Relaxed structures: Ta2CSe2

In Ta2CSe2, every Se atom was replaced by S or Te. Each began in the structure of Ta2CSe2, and the atoms and the lattice relaxed within its symmetry.

Ta2CSe2 (R-3m), relaxed in vdW-DF3-opt2 (Quantum ESPRESSO):
{"group": "R-3m", "cell": {"a": 3.317, "c": 27.308}, "sites": [["C", "3a", 0, 0, 0], ["Se", "6c", 0, 0, 0.2256], ["Ta", "6c", 0, 0, 0.3755]]}

Ta2CSe2 (R-3m), relaxed in LDA (SIESTA):
{"group": "R-3m", "cell": {"a": 3.28, "c": 26.586}, "sites": [["C", "3a", 0, 0, 0], ["Se", "6c", 0, 0, 0.2234], ["Ta", "6c", 0, 0, 0.376]]}

Ta2CS2 (R-3m), relaxed in vdW-DF3-opt2 (Quantum ESPRESSO):
{"group": "R-3m", "cell": {"a": 3.269, "c": 25.544}, "sites": [["C", "3a", 0, 0, 0], ["S", "6c", 0, 0, 0.2235], ["Ta", "6c", 0, 0, 0.3796]]}

Ta2CS2 (R-3m), relaxed in LDA (SIESTA):
{"group": "R-3m", "cell": {"a": 3.226, "c": 24.857}, "sites": [["C", "3a", 0, 0, 0], ["S", "6c", 0, 0, 0.2214], ["Ta", "6c", 0, 0, 0.3804]]}

Ta2CTe2 (R-3m), relaxed in rVV10 (our DFT code):
{"group": "R-3m", "cell": {"a": 3.467, "c": 29.855}, "sites": [["C", "3a", 0, 0, 0], ["Ta", "6c", 0, 0, 0.3702], ["Te", "6c", 0, 0, 0.228]]}

Ta2CTe2 (R-3m), relaxed in vdW-DF3-opt2 (Quantum ESPRESSO):
{"group": "R-3m", "cell": {"a": 3.421, "c": 29.633}, "sites": [["C", "3a", 0, 0, 0], ["Ta", "6c", 0, 0, 0.3702], ["Te", "6c", 0, 0, 0.2279]]}

Ta2CTe2 (R-3m), relaxed in HSE06+D3(BJ) (our DFT code):
{"group": "R-3m", "cell": {"a": 3.358, "c": 28.495}, "sites": [["C", "3a", 0, 0, 0], ["Ta", "6c", 0, 0, 0.3721], ["Te", "6c", 0, 0, 0.2246]]}

Ta2CTe2 (R-3m), relaxed in LDA (SIESTA):
{"group": "R-3m", "cell": {"a": 3.381, "c": 29.026}, "sites": [["C", "3a", 0, 0, 0], ["Ta", "6c", 0, 0, 0.3704], ["Te", "6c", 0, 0, 0.2265]]}

Ta2CTe2 (R-3m), held on the lattice of Ta2CSe2, relaxed in r2SCAN+D3(BJ) (our DFT code):
{"group": "R-3m", "cell": {"a": 3.319, "c": 27.188}, "sites": [["C", "3a", 0, 0, 0], ["Ta", "6c", 0, 0, 0.3736], ["Te", "6c", 0, 0, 0.2203]]}

Ta2CTe2 (R-3m), held on the lattice of Ta2CSe2, relaxed in rVV10 (our DFT code):
{"group": "R-3m", "cell": {"a": 3.363, "c": 27.478}, "sites": [["C", "3a", 0, 0, 0], ["Ta", "6c", 0, 0, 0.3735], ["Te", "6c", 0, 0, 0.22]]}

Ta2CTe2 (R-3m), held on the lattice of Ta2CSe2, relaxed in vdW-DF3-opt2 (Quantum ESPRESSO):
{"group": "R-3m", "cell": {"a": 3.317, "c": 27.316}, "sites": [["C", "3a", 0, 0, 0], ["Ta", "6c", 0, 0, 0.3736], ["Te", "6c", 0, 0, 0.2196]]}

Ta2CTe2 (R-3m), held on the lattice of Ta2CSe2, relaxed in HSE06+D3(BJ) (our DFT code):
{"group": "R-3m", "cell": {"a": 3.275, "c": 26.136}, "sites": [["C", "3a", 0, 0, 0], ["Ta", "6c", 0, 0, 0.3751], ["Te", "6c", 0, 0, 0.2172]]}

Ta2CTe2 (R-3m), held on the lattice of Ta2CSe2, relaxed in LDA (SIESTA):
{"group": "R-3m", "cell": {"a": 3.28, "c": 26.583}, "sites": [["C", "3a", 0, 0, 0], ["Ta", "6c", 0, 0, 0.3738], ["Te", "6c", 0, 0, 0.2185]]}
